Relaxed structures from a DFT study of S substituting for Al at the metastable form of the coincidence interface of RuAl(110) with O-terminated α-quartz SiO2(0001)

They can include metastable forms and reference structures, such as a clean host or a free molecule. Learned potentials proposed many of the starting structures, and made any amorphous part.

A slab (Al65O72Ru66SSi30, net moment 6.7 μB), relaxed in r2SCAN with the first 38 atoms held:
234
Lattice="0 8.4365 0 -14.9137 0 0 0 0 36.83" pbc="T T F"
Si -7.109 1.477 15.143
Si -12.149 1.539 15.18
Si -4.589 5.694 15.153
Si -9.642 5.775 15.157
Si -14.53 5.957 15.245
Si -2.191 1.655 15.305
O -5.841 2.028 15.995
O -3.254 6.054 16.011
O -13.243 0.809 16.136
O -10.845 1.827 16.102
O -10.687 4.999 16.139
O -5.65 5.104 16.231
O -13.221 6.101 16.18
O -8.434 6.204 16.172
O -8.008 0.705 16.287
O -0.905 1.721 16.315
O -3.345 1.263 16.419
O -0.666 5.483 16.441
Al -2.251 5.518 17.443
Al -5.066 1.272 17.483
Al -14.29 1.354 17.501
Ru -9.938 3.483 17.603
Ru -6.444 3.463 17.618
Al -10.987 1.09 17.748
Al -8.128 5.328 17.744
Al -11.145 5.762 17.732
Ru -9.379 7.643 17.661
Ru -12.75 7.711 17.687
Ru -3.587 7.673 17.713
Al -8.199 1.656 17.82
Ru -0.695 3.489 17.815
Al -14.022 5.457 17.786
Ru -6.732 7.784 17.778
Al -2.129 1.328 17.915
Ru -3.637 3.45 17.902
Al -5.231 5.747 17.865
Ru -0.716 7.587 17.907
Ru -12.616 3.34 17.99
O -3.822 2.892 6.539
O -10.695 7.761 6.499
O -8.731 2.829 6.588
O -1.263 7.032 6.572
O -6.329 7.069 6.592
O -13.502 3.029 6.668
O -4.759 2.113 7.599
O -12.023 5.123 7.561
O -2.283 6.342 7.616
O -9.629 2.009 7.651
O -7.224 6.28 7.683
O -12.547 6.458 7.765
Si -13.15 3.913 7.93
Si -11.302 7.562 7.981
Si -8.737 3.276 8.14
Si -3.821 3.35 8.089
Si -6.301 7.539 8.137
Si -1.307 7.548 8.104
O -1.893 0.547 8.483
O -12.093 0.377 8.632
O -4.468 4.713 8.588
O -6.962 0.453 8.654
O -9.456 4.585 8.674
O -14.401 4.664 8.665
O -12.457 2.996 9.1
O -7.485 2.983 9.123
O -2.607 3.001 9.089
O -10.189 7.08 9.074
O -5.05 7.221 9.111
O -0.147 7.214 9.167
Si -12.057 1.57 9.706
Si -2.03 1.615 9.683
Si -4.546 5.823 9.748
Si -6.997 1.594 9.787
Si -14.494 5.814 9.769
Si -9.589 5.758 9.76
O -10.56 1.693 10.327
O -0.614 1.909 10.382
O -8.134 6.031 10.435
O -5.543 1.827 10.461
O -13.072 6.061 10.487
O -3.117 6.085 10.458
O -3.046 1.03 10.809
O -8.038 1.141 10.942
O -13.062 1.202 10.947
O -5.604 5.308 10.86
O -0.61 5.371 10.947
O -10.581 5.28 10.956
Si -9.539 1.323 11.506
Si -4.47 1.254 11.524
Si -7.06 5.506 11.522
Si -14.528 1.446 11.556
Si -12.03 5.562 11.597
Si -2.06 5.598 11.579
O -4.973 8.287 12.148
O -7.488 4.095 12.196
O -2.527 4.18 12.199
O -9.948 8.375 12.236
O -0.193 0.1 12.255
O -12.523 4.219 12.347
O -9.568 2.527 12.596
O -4.3 2.311 12.748
O -14.514 2.57 12.732
O -6.953 6.622 12.693
O -11.963 6.726 12.718
O -2 6.704 12.778
Si -8.537 3.542 13.297
Si -3.447 3.535 13.341
Si -5.948 7.715 13.303
Si -10.984 7.83 13.34
Si -13.544 3.64 13.443
Si -1.098 7.883 13.409
O -6.798 0.495 13.923
O -11.862 0.62 13.9
O -4.43 4.652 13.943
O -9.295 4.821 13.919
O -14.431 4.823 14.111
O -2.048 0.527 14.165
O -7.825 2.78 14.526
O -5.089 7.087 14.511
O -2.516 3.05 14.593
O -10.2 7.173 14.587
O -0.129 7.316 14.581
O -12.749 2.947 14.667
Ru -6.612 1.346 19.707
Ru -12.63 1.455 19.654
Ru -3.616 5.542 19.72
Ru -9.619 5.591 19.74
Ru -0.627 1.335 19.805
Ru -9.633 1.36 19.78
Ru -3.713 1.392 19.791
Al -8.132 3.476 19.763
Ru -12.595 5.538 19.766
Ru -6.673 5.6 19.782
Ru -0.727 5.643 19.751
Al -11.117 7.683 19.752
Al -5.126 7.685 19.807
Al -14.217 3.523 19.939
Al -10.999 3.501 19.914
Al -5.218 3.5 19.859
Al -2.125 3.451 19.902
Al -14.036 7.693 19.859
Al -8.154 7.698 19.859
Al -2.236 7.738 19.888
Al -8.104 1.347 21.873
Al -14.085 1.366 21.925
Al -11.142 1.38 21.879
Al -5.169 1.375 21.916
Al -2.177 1.357 21.903
Ru -12.611 3.482 21.931
Ru -9.585 3.465 21.938
Ru -6.666 3.482 21.915
Ru -3.663 3.471 21.939
Al -14.119 5.59 21.903
Al -11.099 5.576 21.895
Al -8.153 5.605 21.898
Al -5.129 5.575 21.875
Al -2.182 5.592 21.929
Ru -12.591 7.691 21.895
Ru -9.648 7.703 21.904
Ru -6.627 7.688 21.917
Ru -3.678 7.694 21.931
Ru -0.673 7.694 21.933
Ru -0.699 3.475 21.988
Ru -12.611 1.368 24.01
Ru -9.628 1.376 23.988
Ru -6.637 1.37 24.019
Ru -3.652 1.359 24.034
Ru -0.695 1.367 24.033
Al -11.124 3.479 24.031
Al -5.144 3.468 24.033
Ru -12.615 5.585 24
Ru -9.623 5.575 24.017
Ru -6.629 5.574 24.003
Ru -3.672 5.59 24.037
Ru -0.688 5.586 24.04
Al -14.1 7.696 24.04
Al -11.135 7.691 24.017
Al -8.14 7.691 23.999
Al -5.141 7.697 24.036
Al -2.168 7.686 24.05
Al -14.092 3.474 24.066
Al -8.119 3.476 24.057
Al -2.194 3.48 24.086
Al -8.131 1.35 26.056
Al -14.12 1.368 26.11
Al -11.118 1.376 26.068
Al -5.136 1.365 26.134
Al -14.107 5.588 26.103
Al -11.133 5.578 26.078
Al -8.092 5.591 26.092
Al -5.166 5.575 26.128
Ru -9.66 7.686 26.107
Ru -6.623 7.685 26.103
Al -2.179 1.381 26.177
Ru -12.586 3.479 26.167
Ru -9.574 3.484 26.193
Ru -6.663 3.466 26.195
Ru -3.695 3.459 26.179
Ru -0.679 3.464 26.175
Al -2.194 5.573 26.169
Ru -12.623 7.696 26.153
Ru -3.65 7.704 26.169
Ru -0.692 7.708 26.178
Al -8.171 7.72 28.044
Ru -9.654 1.346 28.188
Ru -6.668 1.346 28.197
Ru -12.58 1.39 28.227
Al -14.093 3.456 28.222
Al -2.169 3.517 28.194
Ru -9.656 5.626 28.194
Al -2.202 7.634 28.24
Al -14.098 7.706 28.211
Al -5.11 7.669 28.195
Al -10.996 3.485 28.269
Al -5.225 3.462 28.306
Ru -3.731 5.535 28.314
Ru -12.582 5.561 28.253
Ru -6.662 5.631 28.334
Ru -0.628 5.587 28.323
Al -11.216 7.696 28.263
Ru -3.655 1.417 28.449
Ru -0.702 1.368 28.429
Ru -8.092 3.496 28.402
S -2.163 0.731 30.106
Al -2.197 5.652 30.134
Ru -6.988 7.549 30.147
Al -5.353 0.97 30.215
Al -8.209 1.529 30.203
Ru -9.545 7.694 30.233
Ru -11.061 1.286 30.254
Al -13.918 1.628 30.268
Ru -12.367 3.504 30.316
Al -14.034 5.289 30.262
Al -8.339 5.252 30.286
Ru -11.046 5.693 30.263
